Relaxed structures from a DFT study of the reaction OH* + EtSH → SEt* + H2O (surface group's replacement) on hydroxylated monoclinic ZrO2(-111), with 4.5 bridging OH per nm²

They can include metastable forms and reference structures, such as a clean host or a free molecule. Learned potentials proposed many of the starting structures, and made any amorphous part.

A slab (C2H18O78SZr36), relaxed in r2SCAN+rVV10 with the first 45 atoms held:
135
Lattice="11.9703 0 0 -4.9808 11.1149 0 0 0 27.5" pbc="T T F"
H 0.136 2.003 6.001
H 6.455 5.707 6.001
H 0.808 9.414 6
H 7.439 2.711 6.131
H 1.79 6.416 6.131
H -3.862 10.115 6.135
O -0.314 2.757 6.399
O 6.005 6.461 6.4
O 0.357 10.167 6.4
O 7.946 3.331 6.665
O 2.297 7.037 6.664
O -3.355 10.739 6.665
O 10.665 0.424 7.316
O 5.014 4.129 7.315
O -0.636 7.834 7.316
O 4.149 0.677 7.63
O 8.146 0.699 7.563
Zr 9.684 2.355 7.648
O -1.501 4.382 7.631
O 2.496 4.404 7.561
Zr 4.033 6.059 7.648
O -3.155 8.109 7.562
O 4.819 8.087 7.63
Zr -1.617 9.764 7.647
Zr 3.741 2.632 8.046
Zr -1.91 6.337 8.046
Zr 4.411 10.042 8.046
Zr 6.226 0.108 8.101
Zr 0.575 3.813 8.1
Zr 6.894 7.518 8.101
O 1.751 2.014 8.175
O 8.07 5.719 8.178
O 2.42 9.424 8.178
Zr 0.501 0.4 8.405
Zr 6.821 4.106 8.405
Zr 1.17 7.811 8.405
O 5.89 2.14 8.743
O 0.24 5.845 8.743
O 6.559 9.55 8.743
O -0.659 2.231 9.026
O 5.661 5.936 9.027
O 0.01 9.641 9.027
O 8.57 3.07 9.241
O 2.919 6.775 9.241
O -2.731 10.48 9.241
O 3.799 3.017 9.986
O -1.855 6.721 9.993
O 4.468 10.42 9.989
O 6.687 0.194 10.314
O 1.031 3.906 10.319
O 7.362 7.607 10.326
O 0.241 0.312 10.545
O 6.563 4.021 10.546
O 0.912 7.727 10.546
Zr 5.562 2.029 10.843
Zr 6.236 9.437 10.845
Zr -0.101 5.744 10.86
O 4.245 0.466 11.004
O -1.409 4.167 11.012
O 4.918 7.874 11.01
Zr -0.283 2.342 11.162
Zr 6.041 6.048 11.17
Zr 0.387 9.75 11.167
Zr 8.617 3.553 11.262
Zr 2.971 7.261 11.258
Zr -2.681 10.969 11.257
O 9.742 1.722 11.417
O 4.094 5.432 11.419
O -1.557 9.141 11.422
Zr 8.426 0.157 11.583
Zr 2.772 3.866 11.577
Zr -2.858 7.562 11.609
O 1.772 1.881 11.874
O 8.097 5.578 11.892
O 2.45 9.284 11.882
O 7.298 1.988 12.11
O 1.655 5.704 12.111
O -3.992 9.403 12.122
O 4.537 2.878 12.44
O 5.211 10.287 12.443
O -1.111 6.581 12.464
O -0.228 2.835 13.191
O 6.089 6.541 13.197
O 0.464 10.269 13.186
O 8.985 3.64 13.392
O 3.348 7.372 13.394
O -2.313 11.102 13.386
O 8.099 0.046 13.693
O 2.444 3.757 13.681
O -3.212 7.452 13.722
Zr 1.523 1.788 14.017
Zr 7.846 5.477 14.023
Zr 2.197 9.188 14.013
O 0.269 0.182 14.266
Zr 7.763 2.079 14.328
O 6.583 3.879 14.26
Zr 2.109 5.792 14.312
O 0.937 7.594 14.253
Zr -3.536 9.504 14.318
Zr 4.596 3.267 14.375
Zr 5.269 10.666 14.381
Zr -1.057 6.974 14.453
O -1.457 8.972 14.706
O 9.84 1.511 14.804
Zr -1.351 3.528 14.776
O 4.181 5.222 14.8
Zr 4.972 7.245 14.786
Zr -0.686 10.976 14.759
O 5.838 1.488 14.869
O 0.206 5.184 14.867
O 6.509 8.903 14.869
O 3.317 1.777 15.118
O -2.332 5.427 15.098
O 3.987 9.171 15.122
O 0.392 2.564 15.767
O 6.711 6.266 15.767
O 1.042 9.963 15.785
O 8.628 3.121 16.04
O 2.99 6.846 16.036
O -2.627 10.539 16.028
H 0.902 3.224 16.251
H 7.227 6.905 16.272
H 1.551 10.619 16.275
H 1.903 0.169 16.442
H 8.162 3.874 16.421
H 2.559 7.627 16.403
H 0.104 8.429 17.014
S -0.854 7.507 17.262
H 0.939 5.909 17.359
H -1.297 4.688 17.518
C 0.153 6.205 18.053
C -0.755 5.039 18.399
H -0.171 4.208 18.798
H 0.611 6.626 18.949
H -1.5 5.322 19.144

A slab (C2H18O78SZr36), relaxed in r2SCAN+rVV10 with the first 45 atoms held:
135
Lattice="11.9703 0 0 -4.9808 11.1149 0 0 0 27.5" pbc="T T F"
H 0.136 2.003 6.001
H 6.455 5.707 6.001
H 0.808 9.414 6
H 7.439 2.711 6.131
H 1.79 6.416 6.131
H -3.862 10.115 6.135
O -0.314 2.757 6.399
O 6.005 6.461 6.4
O 0.357 10.167 6.4
O 7.946 3.331 6.665
O 2.297 7.037 6.664
O -3.355 10.739 6.665
O 10.665 0.424 7.316
O 5.014 4.129 7.315
O -0.636 7.834 7.316
O 4.149 0.677 7.63
O 8.146 0.699 7.563
Zr 9.684 2.355 7.648
O -1.501 4.382 7.631
O 2.496 4.404 7.561
Zr 4.033 6.059 7.648
O -3.155 8.109 7.562
O 4.819 8.087 7.63
Zr -1.617 9.764 7.647
Zr 3.741 2.632 8.046
Zr -1.91 6.337 8.046
Zr 4.411 10.042 8.046
Zr 6.226 0.108 8.101
Zr 0.575 3.813 8.1
Zr 6.894 7.518 8.101
O 1.751 2.014 8.175
O 8.07 5.719 8.178
O 2.42 9.424 8.178
Zr 0.501 0.4 8.405
Zr 6.821 4.106 8.405
Zr 1.17 7.811 8.405
O 5.89 2.14 8.743
O 0.24 5.845 8.743
O 6.559 9.55 8.743
O -0.659 2.231 9.026
O 5.661 5.936 9.027
O 0.01 9.641 9.027
O 8.57 3.07 9.241
O 2.919 6.775 9.241
O -2.731 10.48 9.241
O 3.789 2.996 9.997
O -1.848 6.722 9.99
O 4.466 10.428 9.977
O 6.675 0.202 10.312
O 1.039 3.893 10.33
O 7.353 7.593 10.306
O 0.248 0.321 10.543
O 6.561 4.019 10.544
O 0.909 7.719 10.545
Zr 5.554 2.032 10.848
Zr 6.232 9.437 10.836
Zr -0.089 5.738 10.857
O -1.399 4.175 11.02
O 4.921 7.871 11.029
O 4.243 0.46 11.051
Zr -0.279 2.338 11.177
Zr 6.039 6.038 11.169
Zr 0.396 9.744 11.156
Zr 8.621 3.565 11.256
Zr 2.973 7.251 11.252
Zr -2.685 10.953 11.285
O 9.739 1.741 11.407
O 4.083 5.42 11.403
O -1.551 9.138 11.439
Zr 8.426 0.173 11.566
Zr 2.773 3.854 11.605
Zr -2.876 7.569 11.576
O 2.47 9.281 11.846
O 1.777 1.85 11.922
O 8.105 5.586 11.882
O 7.302 2.005 12.109
O 1.651 5.695 12.123
O -4.006 9.396 12.076
O 5.22 10.345 12.405
O 4.547 2.891 12.458
O -1.104 6.604 12.458
O -0.236 2.814 13.208
O 6.078 6.461 13.191
O 0.487 10.235 13.175
O 8.987 3.673 13.394
O 3.346 7.358 13.388
O -2.356 11.034 13.502
O 8.102 0.048 13.663
O 2.433 3.742 13.71
O -3.195 7.463 13.684
Zr 7.833 5.482 14.028
Zr 2.235 9.175 13.991
Zr 1.503 1.76 14.065
Zr 7.794 2.096 14.315
O 6.589 3.879 14.316
Zr 2.099 5.788 14.332
O 0.926 7.605 14.252
Zr 5.247 10.665 14.348
O 0.266 0.15 14.412
Zr 4.588 3.256 14.402
Zr -1.064 7.017 14.401
Zr -3.582 9.429 14.363
O 6.383 8.839 14.614
O 5.859 1.486 14.84
O 9.827 1.528 14.777
Zr -1.351 3.567 14.795
O 4.174 5.203 14.813
Zr 4.963 7.248 14.772
Zr -0.557 10.981 14.76
O 0.174 5.23 14.865
O -1.499 9.021 14.885
O 3.315 1.722 15.127
O -2.326 5.494 15.111
O 3.975 9.192 15.139
O 1.193 9.966 15.707
O 0.369 2.606 15.775
O 6.738 6.34 15.759
O 8.687 3.158 16.033
O 2.984 6.855 16.022
H 7.275 7.001 16.217
H 1.695 10.568 16.262
H 0.883 3.177 16.353
H 8.235 3.911 16.433
H 2.538 7.622 16.399
O -3.612 9.403 16.454
H 0.008 8.143 16.825
H 7.516 9.641 16.853
H -2.425 10.266 17.126
H -1.617 7.919 17.524
S -1.234 10.937 17.492
C -0.576 8.165 17.746
H -0.178 7.412 18.43
C -0.467 9.536 18.391
H 0.578 9.819 18.523
H -0.931 9.536 19.378

A slab (C2H18O78SZr36), relaxed in r2SCAN+rVV10 with the first 45 atoms held:
135
Lattice="11.9703 0 0 -4.9808 11.1149 0 0 0 27.5" pbc="T T F"
H 0.136 2.003 6.001
H 6.455 5.707 6.001
H 0.808 9.414 6
H 7.439 2.711 6.131
H 1.79 6.416 6.131
H -3.862 10.115 6.135
O -0.314 2.757 6.399
O 6.005 6.461 6.4
O 0.357 10.167 6.4
O 7.946 3.331 6.665
O 2.297 7.037 6.664
O -3.355 10.739 6.665
O 10.665 0.424 7.316
O 5.014 4.129 7.315
O -0.636 7.834 7.316
O 4.149 0.677 7.63
O 8.146 0.699 7.563
Zr 9.684 2.355 7.648
O -1.501 4.382 7.631
O 2.496 4.404 7.561
Zr 4.033 6.059 7.648
O -3.155 8.109 7.562
O 4.819 8.087 7.63
Zr -1.617 9.764 7.647
Zr 3.741 2.632 8.046
Zr -1.91 6.337 8.046
Zr 4.411 10.042 8.046
Zr 6.226 0.108 8.101
Zr 0.575 3.813 8.1
Zr 6.894 7.518 8.101
O 1.751 2.014 8.175
O 8.07 5.719 8.178
O 2.42 9.424 8.178
Zr 0.501 0.4 8.405
Zr 6.821 4.106 8.405
Zr 1.17 7.811 8.405
O 5.89 2.14 8.743
O 0.24 5.845 8.743
O 6.559 9.55 8.743
O -0.659 2.231 9.026
O 5.661 5.936 9.027
O 0.01 9.641 9.027
O 8.57 3.07 9.241
O 2.919 6.775 9.241
O -2.731 10.48 9.241
O 3.799 3.016 9.986
O -1.855 6.721 9.992
O 4.468 10.42 9.99
O 6.688 0.195 10.316
O 1.031 3.904 10.318
O 7.361 7.607 10.325
O 0.241 0.311 10.545
O 6.563 4.02 10.546
O 0.911 7.727 10.546
Zr 5.563 2.03 10.843
Zr 6.235 9.437 10.845
Zr -0.099 5.743 10.858
O 4.245 0.466 11.003
O -1.408 4.167 11.013
O 4.918 7.874 11.01
Zr -0.283 2.341 11.163
Zr 6.04 6.048 11.171
Zr 0.388 9.75 11.167
Zr 8.618 3.554 11.262
Zr 2.97 7.261 11.259
Zr -2.68 10.969 11.257
O 9.74 1.723 11.418
O 4.094 5.431 11.42
O -1.557 9.141 11.422
Zr 8.426 0.157 11.586
Zr 2.772 3.866 11.577
Zr -2.86 7.562 11.605
O 1.773 1.881 11.873
O 8.096 5.578 11.891
O 2.449 9.283 11.885
O 7.301 1.991 12.112
O 1.655 5.703 12.107
O -3.993 9.404 12.122
O 4.537 2.876 12.438
O 5.214 10.29 12.445
O -1.114 6.581 12.461
O -0.231 2.822 13.191
O 6.092 6.542 13.197
O 0.459 10.267 13.185
O 8.992 3.655 13.397
O 3.344 7.369 13.393
O -2.315 11.1 13.388
O 8.097 0.046 13.694
O 2.443 3.753 13.68
O -3.215 7.451 13.718
Zr 1.522 1.789 14.016
Zr 7.844 5.482 14.026
Zr 2.194 9.187 14.021
O 0.935 7.589 14.249
O 0.27 0.18 14.276
Zr 7.765 2.081 14.327
O 6.586 3.879 14.255
Zr 2.106 5.788 14.316
Zr -3.536 9.504 14.314
Zr 4.598 3.265 14.373
Zr -1.055 6.977 14.443
Zr 5.27 10.667 14.384
O -1.467 8.967 14.711
O 9.838 1.513 14.804
Zr -1.349 3.537 14.776
O 0.193 5.165 14.828
O 4.182 5.22 14.785
Zr 4.963 7.243 14.785
Zr -0.682 10.974 14.76
O 5.842 1.491 14.869
O 6.512 8.9 14.879
O 3.319 1.774 15.118
O -2.336 5.45 15.131
O 3.988 9.172 15.121
O 0.391 2.566 15.768
O 6.689 6.249 15.768
O 1.033 9.965 15.776
O 8.63 3.127 16.041
O 2.994 6.832 16.026
O -2.618 10.541 16.042
H 0.905 3.218 16.256
H 7.192 6.893 16.277
H 1.548 10.609 16.274
H 1.914 0.183 16.436
H 8.153 3.879 16.412
H 2.532 7.568 16.444
H -3.239 7.862 16.945
S -0.404 7.255 17.265
H -0.61 8.579 17.372
H -2.121 5.725 17.737
C -3.058 7.656 18.003
C -1.893 6.702 18.166
H 8.008 7.236 18.451
H -2.856 8.62 18.47
H -1.629 6.568 19.215

A slab (C2H18O78SZr36), relaxed in r2SCAN+rVV10 with the first 45 atoms held:
135
Lattice="11.9703 0 0 -4.9808 11.1149 0 0 0 27.5" pbc="T T F"
H 0.136 2.003 6.001
H 6.455 5.707 6.001
H 0.808 9.414 6
H 7.439 2.71 6.131
H 1.79 6.416 6.131
H -3.862 10.115 6.135
O -0.314 2.757 6.399
O 6.005 6.461 6.4
O 0.357 10.167 6.4
O 7.946 3.331 6.665
O 2.297 7.037 6.664
O -3.355 10.739 6.665
O 10.665 0.424 7.316
O 5.014 4.129 7.315
O -0.636 7.834 7.316
O 4.15 0.677 7.63
O 8.146 0.699 7.563
Zr 9.684 2.355 7.648
O -1.501 4.382 7.631
O 2.496 4.404 7.561
Zr 4.033 6.059 7.648
O -3.154 8.109 7.562
O 4.819 8.087 7.63
Zr -1.617 9.764 7.648
Zr 3.741 2.632 8.046
Zr -1.91 6.337 8.046
Zr 4.411 10.042 8.046
Zr 6.226 0.108 8.101
Zr 0.575 3.813 8.1
Zr 6.894 7.518 8.101
O 1.75 2.014 8.175
O 8.07 5.719 8.178
O 2.42 9.424 8.178
Zr 0.501 0.4 8.405
Zr 6.821 4.106 8.405
Zr 1.17 7.811 8.405
O 5.89 2.14 8.743
O 0.24 5.845 8.743
O 6.559 9.55 8.743
O -0.659 2.231 9.026
O 5.661 5.936 9.027
O 0.01 9.641 9.027
O 8.57 3.07 9.241
O 2.919 6.775 9.241
O -2.731 10.48 9.24
O 3.798 3.016 9.986
O -1.855 6.721 9.993
O 4.469 10.42 9.989
O 6.687 0.194 10.314
O 1.031 3.906 10.319
O 7.362 7.607 10.326
O 0.241 0.311 10.545
O 6.562 4.021 10.546
O 0.911 7.727 10.546
Zr 5.562 2.03 10.843
Zr 6.236 9.437 10.845
Zr -0.101 5.744 10.86
O 4.245 0.466 11.004
O -1.409 4.167 11.012
O 4.918 7.874 11.009
Zr -0.284 2.342 11.163
Zr 6.041 6.048 11.17
Zr 0.387 9.75 11.167
Zr 8.618 3.553 11.262
Zr 2.971 7.261 11.257
Zr -2.681 10.969 11.257
O 9.741 1.722 11.416
O 4.093 5.432 11.419
O -1.557 9.141 11.421
Zr 8.426 0.157 11.583
Zr 2.772 3.866 11.577
Zr -2.858 7.562 11.609
O 1.771 1.881 11.873
O 8.097 5.578 11.892
O 2.45 9.283 11.881
O 7.298 1.988 12.111
O 1.654 5.704 12.112
O -3.992 9.403 12.122
O 4.538 2.878 12.44
O 5.211 10.287 12.443
O -1.11 6.582 12.463
O -0.229 2.832 13.191
O 6.088 6.538 13.197
O 0.463 10.267 13.186
O 8.984 3.64 13.392
O 3.347 7.372 13.393
O -2.314 11.102 13.386
O 8.098 0.045 13.692
O 2.443 3.756 13.68
O -3.213 7.452 13.721
Zr 1.522 1.789 14.016
Zr 7.844 5.478 14.023
Zr 2.196 9.187 14.012
O 0.269 0.181 14.269
Zr 7.764 2.079 14.327
O 6.584 3.878 14.265
Zr 2.109 5.792 14.31
O 0.937 7.593 14.254
Zr -3.536 9.504 14.317
Zr 4.596 3.266 14.376
Zr 5.269 10.665 14.381
Zr -1.058 6.973 14.453
O -1.458 8.972 14.703
O 9.839 1.51 14.8
Zr -1.353 3.529 14.778
O 4.18 5.221 14.799
Zr 4.97 7.245 14.787
Zr -0.687 10.976 14.759
O 5.839 1.487 14.868
O 0.206 5.183 14.868
O 6.508 8.903 14.869
O 3.317 1.777 15.119
O -2.333 5.428 15.099
O 3.986 9.171 15.122
O 0.39 2.564 15.767
O 6.71 6.267 15.767
O 1.041 9.963 15.785
O 8.639 3.122 16.039
O 2.995 6.846 16.036
O -2.622 10.539 16.028
H 0.899 3.222 16.253
H 7.224 6.907 16.272
H 1.549 10.619 16.275
H 1.909 0.17 16.442
H 8.178 3.877 16.423
H 2.568 7.628 16.404
H 0.1 8.437 17.002
S -0.853 7.513 17.259
H 0.942 5.916 17.359
H -1.28 4.684 17.553
C 0.162 6.221 18.056
C -0.741 5.059 18.426
H -0.154 4.24 18.845
H 0.628 6.654 18.942
H -1.488 5.355 19.164

A slab (C2H16O77SZr36), relaxed in r2SCAN+rVV10 with the first 45 atoms held:
132
Lattice="11.9703 0 0 -4.9808 11.1149 0 0 0 27.5" pbc="T T F"
H 0.136 2.003 6.001
H 6.455 5.707 6.001
H 0.808 9.414 6
H 7.439 2.711 6.131
H 1.79 6.416 6.131
H -3.862 10.115 6.135
O -0.314 2.757 6.399
O 6.005 6.461 6.4
O 0.357 10.167 6.4
O 7.946 3.331 6.665
O 2.297 7.037 6.664
O -3.355 10.739 6.665
O 10.665 0.424 7.316
O 5.014 4.129 7.315
O -0.636 7.834 7.316
O 4.149 0.677 7.63
O 8.146 0.699 7.563
Zr 9.684 2.355 7.648
O -1.501 4.382 7.631
O 2.496 4.404 7.561
Zr 4.033 6.059 7.648
O -3.155 8.109 7.562
O 4.819 8.087 7.63
Zr -1.617 9.764 7.647
Zr 3.741 2.632 8.046
Zr -1.91 6.337 8.046
Zr 4.411 10.042 8.046
Zr 6.226 0.108 8.101
Zr 0.575 3.813 8.1
Zr 6.894 7.518 8.101
O 1.751 2.014 8.175
O 8.07 5.719 8.178
O 2.42 9.424 8.178
Zr 0.501 0.4 8.405
Zr 6.821 4.106 8.405
Zr 1.17 7.811 8.405
O 5.89 2.14 8.743
O 0.24 5.845 8.743
O 6.559 9.55 8.743
O -0.659 2.231 9.026
O 5.661 5.936 9.027
O 0.01 9.641 9.027
O 8.57 3.07 9.241
O 2.919 6.775 9.241
O -2.731 10.48 9.241
O 3.794 3.006 9.991
O -1.85 6.721 9.986
O 4.467 10.425 9.986
O 6.683 0.197 10.317
O 1.037 3.896 10.321
O 7.353 7.603 10.314
O 0.245 0.318 10.545
O 6.56 4.018 10.545
O 0.911 7.724 10.546
Zr 5.561 2.031 10.846
Zr -0.087 5.734 10.846
Zr 6.228 9.441 10.842
O 4.245 0.463 11.026
O -1.403 4.17 11.009
O 4.917 7.873 11.013
Zr -0.281 2.338 11.174
Zr 6.036 6.043 11.17
Zr 0.391 9.748 11.169
Zr 8.62 3.558 11.259
Zr 2.969 7.26 11.26
Zr -2.68 10.965 11.27
O 9.742 1.728 11.417
O 4.089 5.427 11.416
O -1.556 9.138 11.429
Zr 8.426 0.162 11.584
Zr 2.774 3.86 11.591
Zr -2.876 7.567 11.576
O 1.78 1.866 11.901
O 8.096 5.581 11.878
O 2.455 9.285 11.875
O 7.302 1.996 12.112
O 1.652 5.699 12.112
O -3.999 9.406 12.095
O 4.542 2.884 12.445
O -1.114 6.585 12.439
O 5.213 10.301 12.438
O -0.228 2.835 13.194
O 6.087 6.521 13.195
O 0.467 10.254 13.189
O 8.99 3.666 13.39
O 3.351 7.367 13.393
O -2.321 11.067 13.45
O 8.103 0.051 13.687
O 2.443 3.755 13.696
O -3.214 7.455 13.676
Zr 1.521 1.778 14.045
Zr 7.84 5.485 14.022
Zr 2.208 9.188 14.019
O 0.935 7.594 14.234
O 0.27 0.171 14.286
Zr 7.777 2.09 14.324
O 6.589 3.881 14.268
Zr 2.112 5.795 14.324
Zr -3.559 9.468 14.309
Zr 4.597 3.268 14.384
Zr -1.052 6.982 14.374
Zr 5.263 10.671 14.381
O 9.842 1.525 14.787
Zr -1.354 3.559 14.782
O 4.185 5.221 14.802
Zr 4.97 7.25 14.787
O 6.481 8.88 14.803
O -1.471 8.956 14.755
Zr -0.626 10.986 14.78
O 5.849 1.495 14.86
O 0.188 5.217 14.865
O 3.328 1.763 15.122
O -2.327 5.48 15.106
O 3.989 9.179 15.128
O 1.089 9.963 15.747
O 0.384 2.62 15.753
O 6.718 6.281 15.763
O 8.665 3.149 16.027
O 2.989 6.851 16.025
H 0.887 3.271 16.253
H 7.236 6.899 16.29
H 8.214 3.898 16.432
H 2.535 7.601 16.427
H 1.591 10.517 16.352
S -2.593 10.235 16.665
H 11.514 0.439 16.753
H 1.71 1.304 17.422
C 11.924 0.07 17.695
C 1.458 0.287 17.723
H 6.691 10.129 17.817
H 11.441 0.637 18.494
H 1.847 0.132 18.731

A slab (C2H16O77SZr36), relaxed in r2SCAN+rVV10 with the first 45 atoms held:
132
Lattice="11.9703 0 0 -4.9808 11.1149 0 0 0 27.5" pbc="T T F"
H 0.136 2.003 6.001
H 6.455 5.707 6.001
H 0.808 9.414 6
H 7.439 2.711 6.131
H 1.79 6.416 6.131
H -3.862 10.115 6.135
O -0.314 2.757 6.399
O 6.005 6.461 6.4
O 0.357 10.167 6.4
O 7.946 3.331 6.665
O 2.297 7.037 6.664
O -3.355 10.739 6.665
O 10.665 0.424 7.316
O 5.014 4.129 7.315
O -0.636 7.834 7.316
O 4.149 0.677 7.63
O 8.146 0.699 7.563
Zr 9.684 2.355 7.648
O -1.501 4.382 7.631
O 2.496 4.404 7.561
Zr 4.033 6.059 7.648
O -3.155 8.109 7.562
O 4.819 8.087 7.63
Zr -1.617 9.764 7.647
Zr 3.741 2.632 8.046
Zr -1.91 6.337 8.046
Zr 4.411 10.042 8.046
Zr 6.226 0.108 8.101
Zr 0.575 3.813 8.1
Zr 6.894 7.518 8.101
O 1.751 2.014 8.175
O 8.07 5.719 8.178
O 2.42 9.424 8.178
Zr 0.501 0.4 8.405
Zr 6.821 4.106 8.405
Zr 1.17 7.811 8.405
O 5.89 2.14 8.743
O 0.24 5.845 8.743
O 6.559 9.55 8.743
O -0.659 2.231 9.026
O 5.661 5.936 9.027
O 0.01 9.641 9.027
O 8.57 3.07 9.241
O 2.919 6.775 9.241
O -2.731 10.48 9.241
O 3.794 3.006 9.991
O -1.851 6.721 9.986
O 4.468 10.424 9.987
O 6.682 0.197 10.317
O 1.037 3.895 10.321
O 7.354 7.604 10.314
O 0.246 0.318 10.545
O 6.559 4.018 10.544
O 0.91 7.724 10.546
Zr 5.56 2.031 10.845
Zr -0.087 5.734 10.845
Zr 6.229 9.441 10.841
O 4.245 0.463 11.027
O -1.403 4.169 11.011
O 4.917 7.873 11.015
Zr -0.282 2.338 11.174
Zr 6.036 6.043 11.17
Zr 0.391 9.748 11.169
Zr 8.62 3.558 11.259
Zr 2.97 7.26 11.261
Zr -2.68 10.965 11.271
O 9.741 1.729 11.415
O 4.089 5.427 11.417
O -1.558 9.138 11.428
Zr 8.425 0.162 11.583
Zr 2.773 3.859 11.592
Zr -2.877 7.567 11.576
O 1.777 1.865 11.906
O 8.095 5.58 11.878
O 2.457 9.284 11.873
O 7.302 1.996 12.111
O 1.652 5.698 12.111
O -4 9.408 12.1
O 4.541 2.884 12.445
O -1.115 6.585 12.437
O 5.22 10.307 12.438
O -0.231 2.827 13.198
O 6.088 6.524 13.195
O 0.466 10.248 13.188
O 8.99 3.663 13.39
O 3.351 7.367 13.393
O -2.324 11.068 13.451
O 8.102 0.05 13.684
O 2.442 3.756 13.696
O -3.214 7.454 13.677
Zr 7.841 5.484 14.022
Zr 2.21 9.187 14.018
Zr 1.52 1.779 14.052
O 0.935 7.593 14.231
O 0.274 0.168 14.329
Zr 7.777 2.088 14.324
O 6.588 3.881 14.264
Zr 2.109 5.795 14.326
Zr -3.552 9.467 14.314
Zr 4.597 3.271 14.383
Zr -1.052 6.979 14.372
Zr 5.266 10.671 14.38
O 9.836 1.521 14.795
Zr -1.354 3.558 14.785
O 4.184 5.222 14.805
Zr 4.971 7.249 14.787
O -1.47 8.95 14.756
O 6.485 8.879 14.814
Zr -0.623 10.988 14.78
O 5.848 1.495 14.86
O 0.186 5.216 14.859
O 3.328 1.768 15.122
O -2.328 5.479 15.108
O 3.992 9.18 15.124
O 1.092 9.962 15.744
O 0.374 2.619 15.753
O 6.718 6.277 15.763
O 8.657 3.151 16.027
O 2.982 6.852 16.025
H 0.879 3.227 16.302
H 7.233 6.898 16.289
H 8.203 3.902 16.427
H 2.525 7.6 16.426
H 1.591 10.513 16.354
S -2.558 10.268 16.659
H 0.533 0.54 17.21
H 2.058 1.351 17.523
C 1.526 0.405 17.64
C -3.534 11.113 19.101
H -4.056 10.162 19.215
H -2.538 11 19.531
H 0.908 0.755 19.677

A slab (C2H16O77SZr36), relaxed in r2SCAN+rVV10 with the first 45 atoms held:
132
Lattice="11.9703 0 0 -4.9808 11.1149 0 0 0 27.5" pbc="T T F"
H 0.136 2.003 6.001
H 6.455 5.707 6.001
H 0.808 9.414 6
H 7.439 2.71 6.131
H 1.79 6.416 6.131
H -3.862 10.115 6.135
O -0.314 2.757 6.399
O 6.005 6.461 6.4
O 0.357 10.167 6.4
O 7.946 3.331 6.665
O 2.297 7.037 6.664
O -3.355 10.739 6.665
O 10.665 0.424 7.316
O 5.014 4.129 7.315
O -0.636 7.834 7.316
O 4.15 0.677 7.63
O 8.146 0.699 7.563
Zr 9.684 2.355 7.648
O -1.501 4.382 7.631
O 2.496 4.404 7.561
Zr 4.033 6.059 7.648
O -3.154 8.109 7.562
O 4.819 8.087 7.63
Zr -1.617 9.764 7.648
Zr 3.741 2.632 8.046
Zr -1.91 6.337 8.046
Zr 4.411 10.042 8.046
Zr 6.226 0.108 8.101
Zr 0.575 3.813 8.1
Zr 6.894 7.518 8.101
O 1.75 2.014 8.175
O 8.07 5.719 8.178
O 2.42 9.424 8.178
Zr 0.501 0.4 8.405
Zr 6.821 4.106 8.405
Zr 1.17 7.811 8.405
O 5.89 2.14 8.743
O 0.24 5.845 8.743
O 6.559 9.55 8.743
O -0.659 2.231 9.026
O 5.661 5.936 9.027
O 0.01 9.641 9.027
O 8.57 3.07 9.241
O 2.919 6.775 9.241
O -2.731 10.48 9.24
O 3.794 3.006 9.991
O -1.85 6.72 9.986
O 4.467 10.425 9.986
O 6.682 0.197 10.317
O 1.037 3.896 10.321
O 7.353 7.604 10.314
O 0.245 0.318 10.545
O 6.559 4.018 10.545
O 0.91 7.724 10.546
Zr 5.561 2.031 10.846
Zr -0.087 5.733 10.845
Zr 6.228 9.441 10.842
O 4.245 0.463 11.026
O -1.403 4.169 11.009
O 4.917 7.873 11.013
Zr -0.282 2.338 11.174
Zr 6.035 6.043 11.17
Zr 0.391 9.748 11.169
Zr 8.619 3.558 11.259
Zr 2.969 7.26 11.26
Zr -2.68 10.965 11.27
O 9.741 1.728 11.417
O 4.089 5.427 11.416
O -1.557 9.138 11.429
Zr 8.426 0.162 11.584
Zr 2.774 3.86 11.591
Zr -2.876 7.567 11.576
O 1.779 1.866 11.902
O 8.096 5.58 11.878
O 2.455 9.284 11.874
O 7.302 1.996 12.112
O 1.652 5.698 12.111
O -3.999 9.406 12.096
O 4.541 2.883 12.445
O -1.114 6.584 12.438
O 5.214 10.302 12.438
O -0.229 2.834 13.195
O 6.087 6.522 13.195
O 0.467 10.252 13.189
O 8.99 3.664 13.39
O 3.351 7.367 13.393
O -2.322 11.068 13.45
O 8.102 0.051 13.687
O 2.443 3.756 13.696
O -3.215 7.455 13.676
Zr 1.52 1.778 14.046
Zr 7.84 5.485 14.021
Zr 2.208 9.188 14.018
O 0.935 7.593 14.233
O 0.271 0.171 14.293
Zr 7.776 2.089 14.325
O 6.588 3.881 14.266
Zr 2.111 5.795 14.324
Zr -3.559 9.468 14.309
Zr 4.597 3.268 14.384
Zr -1.052 6.981 14.373
Zr 5.264 10.67 14.382
O 9.84 1.523 14.793
Zr -1.354 3.559 14.783
O 4.185 5.221 14.804
Zr 4.969 7.248 14.787
O 6.482 8.88 14.804
O -1.472 8.954 14.752
Zr -0.625 10.986 14.78
O 5.849 1.496 14.861
O 0.188 5.216 14.864
O 3.326 1.764 15.123
O -2.327 5.48 15.106
O 3.989 9.178 15.127
O 1.089 9.962 15.746
O 0.383 2.619 15.755
O 6.719 6.281 15.762
O 8.66 3.152 16.026
O 2.988 6.851 16.025
H 0.886 3.267 16.259
H 7.236 6.904 16.286
H 8.206 3.903 16.426
H 2.535 7.601 16.426
H 1.589 10.515 16.355
S -2.574 10.238 16.665
H 11.536 0.369 16.784
H 1.735 1.323 17.375
C 0.003 0.08 17.742
C 1.503 0.314 17.717
H 6.758 10.149 17.949
H 11.5 0.7 18.507
H 1.924 0.195 18.718
